Relaxed crystal structures

K3Zn2(OH)2F5 (C2), relaxed in r2SCAN:
{"group": "I2", "cell": {"a": 4.147, "b": 4.174, "c": 20.145, "beta": 100.64}, "sites": [["K", "2b", 0.5, 0.5, 0], ["K", "4c", 0.6673, 0.5088, 0.1809], ["Zn", "4c", 0.0918, 0, 0.1024], ["F", "2a", 0, -0.0033, 0], ["F", "4c", 0.5854, 0.0033, 0.0959], ["F", "4c", 0.0898, 0.498, 0.0976], ["O", "4c", 0.171, 0.9624, 0.2032], ["H", "4c", 0.227, 0.1539, 0.2308]]}

NH4AgZn2F6 (Pmn21), relaxed in r2SCAN:
{"group": "Pmn2_1", "cell": {"a": 8.208, "b": 5.651, "c": 5.648}, "sites": [["Ag", "2a", 0, 0.2586, 0.505], ["N", "2a", 0, 0.7519, 0.0088], ["H", "2a", 0, 0.7213, 0.1874], ["H", "2a", 0, 0.9309, 0.9818], ["H", "4b", 0.1022, 0.6789, 0.9345], ["Zn", "4b", 0.25, 0.2443, 0.0047], ["F", "2a", 0, 0.2448, 0.0203], ["F", "2a", 0, 0.7371, 0.4986], ["F", "4b", 0.2267, 0.0457, 0.7093], ["F", "4b", 0.2606, 0.5406, 0.7954]]}

(NH4)2CsAgZn4F12 (Pm), relaxed in r2SCAN:
{"group": "Pm", "cell": {"a": 5.79, "b": 8.228, "c": 5.784, "beta": 89.7}, "sites": [["Ag", "1a", 0.501, 0, 0.2445], ["Cs", "1b", 0.0082, 0.5, 0.7543], ["N", "1a", 0.0076, 0, 0.7464], ["N", "1b", 0.5096, 0.5, 0.2507], ["H", "1a", 0.1819, 0, 0.7146], ["H", "1b", 0.6842, 0.5, 0.279], ["H", "1a", 0.9811, 0, 0.9213], ["H", "1b", 0.4846, 0.5, 0.0754], ["H", "2c", 0.9321, 0.1001, 0.6735], ["H", "2c", 0.4364, 0.3979, 0.3221], ["Zn", "2c", 0.0069, 0.2446, 0.2464], ["Zn", "2c", 0.5073, 0.2446, 0.7537], ["F", "1a", 0.0135, 0, 0.2466], ["F", "1b", 0.5078, 0.5, 0.7621], ["F", "1a", 0.4944, 0, 0.7292], ["F", "1b", 0.9953, 0.5, 0.2532], ["F", "2c", 0.7422, 0.2334, 0.0151], ["F", "2c", 0.2591, 0.2384, 1.0014], ["F", "2c", 0.7635, 0.2387, 0.5058], ["F", "2c", 0.2759, 0.2476, 0.4818]]}

(NH4)2NaAgZn4F12 (Pm), relaxed in r2SCAN:
{"group": "Pm", "cell": {"a": 5.625, "b": 8.2, "c": 5.637, "beta": 89.78}, "sites": [["Ag", "1a", 0.5127, 0, 0.2654], ["Na", "1b", -0.0157, 0.5, 0.7214], ["N", "1a", 0.0069, 0, 0.7512], ["N", "1b", 0.51, 0.5, 0.2482], ["H", "1a", 0.1864, 0, 0.7208], ["H", "1b", 0.6887, 0.5, 0.282], ["H", "1a", 0.9793, 0, 0.9306], ["H", "1b", 0.4858, 0.5, 0.0686], ["H", "2c", 0.9324, 0.1024, 0.6779], ["H", "2c", 0.4345, 0.3975, 0.3202], ["Zn", "2c", 0.0054, 0.2505, 0.2417], ["Zn", "2c", 0.5008, 0.2507, 0.7569], ["F", "1a", 0.0237, 0, 0.2406], ["F", "1b", 0.5427, 0.5, 0.756], ["F", "1a", 0.4944, 0, 0.744], ["F", "1b", 0.9996, 0.5, 0.2859], ["F", "2c", 0.7066, 0.2276, 0.0469], ["F", "2c", 0.1989, 0.2873, 0.9448], ["F", "2c", 0.7948, 0.2581, 0.5408], ["F", "2c", 0.296, 0.239, 0.4574]]}

(NH4)3Zn5In2F15 (C2), relaxed in r2SCAN:
{"group": "C2", "cell": {"a": 10.059, "b": 5.808, "c": 12.319, "beta": 105.81}, "sites": [["N", "2a", 0, 0, 0], ["N", "4c", 0.2009, 0.0085, 0.5996], ["H", "4c", 0.038, 0.8989, 0.0697], ["H", "4c", 0.0786, 0.1015, 0.989], ["H", "4c", 0.1351, 0.9349, 0.5297], ["H", "4c", 0.1656, 0.9799, 0.669], ["H", "4c", 0.2033, 0.436, 0.3887], ["H", "4c", 0.2063, 0.1827, 0.5881], ["Zn", "2b", 0, 0.5096, 0.5], ["Zn", "4c", 0.1003, 0.0075, 0.3001], ["Zn", "4c", 0.1974, 0.499, 0.1001], ["In", "4c", 0.1004, 0.4984, 0.7999], ["F", "2a", 0, 0.504, 0], ["F", "4c", 0.0517, 0.7676, 0.4047], ["F", "4c", 0.0529, 0.2682, 0.3973], ["F", "4c", 0.1051, 0.0024, 0.795], ["F", "4c", 0.142, 0.7558, 0.1964], ["F", "4c", 0.1444, 0.2537, 0.1987], ["F", "4c", 0.1998, 0.497, 0.6], ["F", "4c", 0.243, 0.2466, 0.9972]]}

(NH4)3MgZn4In2F15 (C2), relaxed in r2SCAN:
{"group": "C2", "cell": {"a": 10.024, "b": 5.787, "c": 12.291, "beta": 105.75}, "sites": [["N", "2a", 0, 0, 0], ["N", "4c", 0.2012, 0.0081, 0.6002], ["H", "4c", 0.0379, 0.8989, 0.07], ["H", "4c", 0.079, 0.1018, 0.9891], ["H", "4c", 0.1352, 0.9325, 0.5309], ["H", "4c", 0.1663, 0.9807, 0.6701], ["H", "4c", 0.2026, 0.4362, 0.388], ["H", "4c", 0.2059, 0.1826, 0.5878], ["Mg", "2b", 0, 0.5089, 0.5], ["Zn", "4c", 0.1014, 0.0071, 0.3037], ["Zn", "4c", 0.1973, 0.4988, 0.101], ["In", "4c", 0.1015, 0.498, 0.801], ["F", "2a", 0, 0.5037, 0], ["F", "4c", 0.0513, 0.7628, 0.4066], ["F", "4c", 0.0521, 0.2698, 0.3999], ["F", "4c", 0.1044, 0.0022, 0.7942], ["F", "4c", 0.1426, 0.7563, 0.1977], ["F", "4c", 0.1445, 0.2529, 0.2], ["F", "4c", 0.1972, 0.4977, 0.5977], ["F", "4c", 0.2434, 0.2467, 0.9973]]}

(NH4)3MgZn4Ga2F15 (C2), relaxed in HSEsol:
{"group": "C2", "cell": {"a": 9.914, "b": 5.725, "c": 12.181, "beta": 105.92}, "sites": [["N", "2a", 0, 0, 0], ["N", "4c", 0.1997, 0.0112, 0.5998], ["H", "4c", 0.0337, 0.8971, 0.0712], ["H", "4c", 0.0823, 0.1029, 0.9936], ["H", "4c", 0.1328, 0.9365, 0.529], ["H", "4c", 0.1644, 0.9806, 0.6702], ["H", "4c", 0.203, 0.4385, 0.3894], ["H", "4c", 0.2044, 0.1886, 0.5892], ["Mg", "2b", 0, 0.5132, 0.5], ["Zn", "4c", 0.1031, 0.0059, 0.3027], ["Zn", "4c", 0.2006, 0.5037, 0.0992], ["Ga", "4c", 0.0718, 0.4766, 0.8007], ["F", "2a", 0, 0.5078, 0], ["F", "4c", 0.052, 0.7675, 0.4068], ["F", "4c", 0.0524, 0.2779, 0.3965], ["F", "4c", 0.1064, 0.0111, 0.7924], ["F", "4c", 0.1327, 0.7526, 0.1959], ["F", "4c", 0.1272, 0.2717, 0.1986], ["F", "4c", 0.1979, 0.4974, 0.5997], ["F", "4c", 0.239, 0.249, 0.9972]]}

(NH4)4KMgZn6In2F21 (P1), relaxed in r2SCAN:
{"group": "P1", "cell": {"a": 5.793, "b": 7.075, "c": 12.263, "alpha": 78.6, "beta": 103.7, "gamma": 89.99}, "sites": [["K", "1a", -0.0005, -0.003, -0.0005], ["In", "1a", 0.1383, 0.5725, 0.2832], ["In", "1a", 0.8647, 0.4271, 0.7125], ["N", "1a", 0.5708, 0.281, 0.1432], ["N", "1a", 0.7121, 0.8622, 0.4256], ["N", "1a", 0.2861, 0.1454, 0.5714], ["N", "1a", 0.4319, 0.712, 0.8576], ["H", "1a", 0.7049, 0.2752, 0.2154], ["H", "1a", 0.4765, 0.159, 0.1537], ["H", "1a", 0.4607, 0.4004, 0.1305], ["H", "1a", 0.641, 0.2891, 0.0733], ["H", "1a", 0.848, 0.857, 0.4971], ["H", "1a", 0.6171, 0.7412, 0.4385], ["H", "1a", 0.6037, 0.9834, 0.4122], ["H", "1a", 0.7794, 0.8665, 0.3553], ["H", "1a", 0.4652, 0.1605, 0.5808], ["H", "1a", 0.2338, 0.0482, 0.5196], ["H", "1a", 0.25, 0.0968, 0.6497], ["H", "1a", 0.1956, 0.2758, 0.5352], ["H", "1a", 0.2617, 0.7275, 0.8663], ["H", "1a", 0.4347, 0.6147, 0.8062], ["H", "1a", 0.5453, 0.6643, 0.9363], ["H", "1a", 0.4868, 0.8423, 0.822], ["Mg", "1a", 0.003, 0.4939, -0.0003], ["Zn", "1a", 0.5705, 0.7811, 0.1397], ["Zn", "1a", 0.1419, 0.075, 0.282], ["Zn", "1a", 0.7133, 0.3593, 0.4268], ["Zn", "1a", 0.29, 0.649, 0.5717], ["Zn", "1a", 0.8551, 0.9249, 0.7154], ["Zn", "1a", 0.4286, 0.2137, 0.8612], ["F", "1a", 0.496, -0.0068, -0.001], ["F", "1a", 0.069, 0.2846, 0.1392], ["F", "1a", 0.6464, 0.5728, 0.2839], ["F", "1a", 0.2106, 0.8671, 0.4292], ["F", "1a", 0.776, 0.1515, 0.5741], ["F", "1a", 0.3629, 0.433, 0.7177], ["F", "1a", 0.9461, 0.7141, 0.8631], ["F", "1a", 0.7869, 0.6413, 0.0649], ["F", "1a", 0.3507, 0.934, 0.2061], ["F", "1a", 0.9224, 0.2196, 0.3515], ["F", "1a", 0.5044, 0.5127, 0.4962], ["F", "1a", 0.0627, 0.789, 0.6377], ["F", "1a", 0.6456, 0.0633, 0.7923], ["F", "1a", 0.2064, 0.3498, 0.9297], ["F", "1a", 0.2823, 0.6324, 0.0731], ["F", "1a", 0.8593, 0.9232, 0.2132], ["F", "1a", 0.4317, 0.2095, 0.3588], ["F", "1a", 0.0108, 0.4949, 0.5005], ["F", "1a", 0.5719, 0.7881, 0.6437], ["F", "1a", 0.1424, 0.0718, 0.783], ["F", "1a", 0.7219, 0.3479, 0.9358]]}

(NH4)4KMgZn6In2F21 (C2), relaxed in r2SCAN:
{"group": "C2", "cell": {"a": 23.769, "b": 5.831, "c": 7.082, "beta": 102.77}, "sites": [["K", "2a", 0, 0, 0], ["Mg", "2b", 0, 0.9985, 0.5], ["Zn", "4c", 0.07, 0.4997, 0.2185], ["Zn", "4c", 0.1413, 0.9993, 0.9265], ["Zn", "4c", 0.2145, 0.4934, 0.6449], ["In", "4c", 0.1434, 0.0002, 0.4221], ["N", "4c", 0.0717, 0.499, 0.7162], ["N", "4c", 0.2131, 0.4957, 0.1431], ["H", "4c", 0.0363, 0.3957, 0.7068], ["H", "4c", 0.0652, 0.6025, 0.5967], ["H", "4c", 0.0774, 0.5975, 0.8389], ["H", "4c", 0.1078, 0.4001, 0.7229], ["H", "4c", 0.1777, 0.3943, 0.1379], ["H", "4c", 0.2057, 0.5985, 0.0227], ["H", "4c", 0.2205, 0.5948, 0.2655], ["H", "4c", 0.2487, 0.3953, 0.146], ["F", "2a", 0, 0.498, 0], ["F", "4c", 0.0322, 0.2439, 0.3519], ["F", "4c", 0.0359, 0.753, 0.363], ["F", "4c", 0.0694, 0.9978, 0.7159], ["F", "4c", 0.1031, 0.7505, 0.0654], ["F", "4c", 0.1069, 0.2463, 0.0789], ["F", "4c", 0.1424, 0.4965, 0.4304], ["F", "4c", 0.1763, 0.2509, 0.7848], ["F", "4c", 0.1822, 0.7468, 0.7981], ["F", "4c", 0.2123, 0.9959, 0.1466], ["F", "4c", 0.2491, 0.7393, 0.4938]]}
